YZr8 (P6/mmm)

This crystal was derived from ScZr8 (P6/mmm; itself a constructed crystal) by replacing Sc by Y.

Our DFT code relaxed the cell in r2SCAN, with our DFT code's soft PAW datasets, plane waves to 500 eV, Gaussian smearing of 0.1 eV. That geometry also served for the hybrid HSE06 (our DFT code). A copy was also relaxed with PBEsol (our DFT code) and the machine-learned potential MACE-MPA-0.

Computing times, on virtual CPUs of a shared AMD EPYC server
Method | k-points | One run
r2SCAN (our DFT code) | 5×5×11 | 45 s on 1 CPU
r2SCAN (VASP) | 5×5×11 | not given
PBEsol (our DFT code) | 5×5×11 | 28 s on 1 CPU
v2-sregTM (VASP) | 5×5×11 | not given
r2SCAN+SOC (our DFT code) | 5×5×11 | 62 s on 2 CPUs
HSE06 (our DFT code) | 5×5×10 | 51 s on 8 CPUs
MACE-MPA-0 | n/a | under 1 s on 1 CPU
One run is the wall time to compute the 9-atom cell from scratch, at fixed geometry with those k-points, plus any analysis of its bands, orbitals and charges, which differs between methods.

HSE06 tends to make a metal's bands too wide and its moments too large, so a GGA is often nearer to measurement. The density of states is a broadened average over interpolated bands, and can be 20% or more from the value at the Fermi level itself.

The crystal is hexagonal (P6/mmm). Its primitive cell in extended XYZ format, in Å:
9
Lattice="8.8074 0 0 -4.4037 7.6274 0 0 0 3.2094" pbc="T T T"
Y 0 0 0
Zr 0 5.085 0
Zr 4.404 2.542 0
Zr 3 0 1.605
Zr 5.807 0 1.605
Zr 1.5 2.598 1.605
Zr 2.904 5.029 1.605
Zr -1.5 2.598 1.605
Zr -2.904 5.029 1.605

At 0 K, PBEsol finds no imaginary vibration at the zone centre.

Property | r2SCAN | HSE06 | PBEsol | MACE-MPA-0
Formation energy (eV/atom) | 0.007 | n/a | 0.008 | 0.048
Volume per atom (Å³) | 23.96 | n/a | 22.97 | 23.81
Bulk modulus (GPa) | n/a | n/a | 93 | 87
Density of states at E_F (states/eV per atom) | 0.66 | 0.48 | 0.78 | n/a
Shear modulus (GPa) | n/a | n/a | 48 | 40
Debye temperature from elasticity (K) | n/a | n/a | 315 | 290
Highest phonon at Γ (cm⁻¹) | n/a | n/a | 194 | 140

It has no band gap in r2SCAN, and the states at the Fermi level are mainly Zr d. It has none in HSE06 either.